Relaxed structures: Fm-3m TiN(100) on Fm-3m Ni(111)

3 cells of TiN(100) on 5 of Ni(111), with [001] along [1-21]; the film is strained by +0.4% and −3.4% in the plane and +0.8% along its normal. The learned potential PET-MAD placed the film on the substrate, for up to three pairs of terminations. DFT then relaxed up to 6 Å on each side of the interface, with the rest of the substrate held and the rest of the film rigid, and the same atoms of each slab alone.

The interface (18 N, 30 Ni and 18 Ti atoms), relaxed in r2SCAN+rVV10:
66
Lattice="0 4.2486 0 -6.1324 -2.1243 0 0 0 38.4" pbc="T T F"
Ni -4.906 -1.416 7.691
Ni -3.679 0.708 7.691
Ni -1.226 0.708 7.691
Ni -2.453 2.832 7.691
Ni 0 2.832 7.691
Ni -3.679 -0.708 9.694
Ni -4.906 1.416 9.694
Ni -2.453 1.416 9.694
Ni 0 1.416 9.694
Ni -1.226 3.541 9.694
Ni -4.906 0 11.697
Ni -2.453 0 11.697
Ni 0 0 11.697
Ni -3.679 2.124 11.697
Ni -1.226 2.124 11.697
Ni -4.902 -1.494 13.694
Ni -3.678 0.62 13.716
Ni -1.256 0.628 13.693
Ni -2.477 2.743 13.712
Ni -0.013 2.765 13.677
Ni -0.028 1.276 15.614
Ni -4.907 1.258 15.669
Ni -1.277 3.377 15.674
Ni -3.686 -0.886 15.776
Ni -2.494 1.237 15.79
Ni -0.04 4.045 17.516
Ni -4.973 -0.237 17.607
Ni -1.231 1.881 17.645
Ni -2.447 -0.298 17.985
Ni -3.787 1.83 17.968
Ti -0.114 3.672 19.763
Ti -4.223 -0.556 19.975
N -2.159 -0.538 20.006
N -4.195 1.586 19.995
Ti -2.135 1.568 19.998
N -0.114 1.569 20.07
N -4.199 -0.565 22.087
Ti -2.143 -0.563 22.143
Ti -4.223 1.563 22.143
N -2.166 1.558 22.091
N -0.116 3.682 22.091
Ti -0.115 1.557 22.151
Ti -4.213 -0.579 24.232
Ti -2.157 1.546 24.231
N -2.163 -0.582 24.269
N -4.206 1.543 24.268
N -0.118 1.543 24.28
Ti -0.117 3.668 24.261
N -4.206 -0.583 26.37
Ti -2.163 -0.582 26.404
Ti -4.207 1.543 26.404
N -2.162 1.542 26.37
Ti -0.119 1.542 26.404
N -0.118 3.666 26.37
Ti -4.209 -0.585 28.491
N -2.164 -0.585 28.513
N -4.208 1.54 28.513
Ti -2.165 1.54 28.491
N -0.12 1.54 28.513
Ti -0.121 3.664 28.491
Ti -2.163 -0.585 30.509
Ti -4.207 1.539 30.509
Ti -0.119 1.539 30.509
N -4.207 -0.582 30.712
N -2.163 1.542 30.712
N -0.119 3.667 30.712

The slab of Fm-3m Ni(111) alone (30 Ni atoms), relaxed in r2SCAN+rVV10:
30
Lattice="0 4.2486 0 -6.1324 -2.1243 0 0 0 23.04" pbc="T T F"
Ni -4.906 -1.416 6.513
Ni -3.679 0.708 6.513
Ni -1.226 0.708 6.513
Ni -2.453 2.832 6.513
Ni 0 2.832 6.513
Ni -3.679 -0.708 8.516
Ni -4.906 1.416 8.516
Ni -2.453 1.416 8.516
Ni 0 1.416 8.516
Ni -1.226 3.541 8.516
Ni -4.906 0 10.519
Ni -2.453 0 10.519
Ni 0 0 10.519
Ni -3.679 2.124 10.519
Ni -1.226 2.124 10.519
Ni -4.907 -1.418 12.528
Ni -3.68 0.706 12.528
Ni -1.228 0.706 12.528
Ni -2.454 2.83 12.528
Ni -0.001 2.83 12.528
Ni -3.68 -0.714 14.528
Ni -4.906 1.41 14.528
Ni -2.453 1.41 14.528
Ni 0 1.41 14.528
Ni -1.227 3.534 14.528
Ni -4.908 -0.003 16.509
Ni -2.455 -0.003 16.509
Ni -3.682 2.122 16.509
Ni -1.229 2.122 16.509
Ni -0.002 4.246 16.509

The strained slab of Fm-3m TiN(100) alone (18 N and 18 Ti atoms), relaxed in r2SCAN+rVV10:
36
Lattice="0 4.2486 0 -6.1324 -2.1243 0 0 0 24" pbc="T T F"
N -4.24 1.335 6.637
N -0.152 1.335 6.637
N -2.196 3.459 6.637
Ti -4.241 -0.79 6.821
Ti -2.196 1.335 6.821
Ti -0.152 3.459 6.821
N -4.24 -0.789 8.804
N -2.196 1.335 8.804
N -0.152 3.459 8.804
Ti -4.24 1.335 8.856
Ti -0.152 1.335 8.855
Ti -2.196 3.459 8.855
Ti -4.24 -0.79 10.906
Ti -2.196 1.335 10.906
Ti -0.152 3.459 10.906
N -4.24 1.335 10.971
N -0.152 1.335 10.971
N -2.196 3.459 10.971
N -4.24 -0.79 13.049
N -2.196 1.335 13.049
N -0.152 3.459 13.049
Ti -4.241 1.335 13.082
Ti -0.152 1.335 13.082
Ti -2.196 3.46 13.082
Ti -4.243 -0.792 15.17
N -4.241 1.333 15.192
Ti -2.199 1.333 15.17
N -0.153 1.333 15.192
N -2.197 3.457 15.192
Ti -0.154 3.457 15.17
Ti -4.241 1.332 17.188
Ti -0.153 1.332 17.188
Ti -2.197 3.456 17.188
N -4.24 -0.789 17.391
N -2.196 1.335 17.391
N -0.152 3.46 17.391
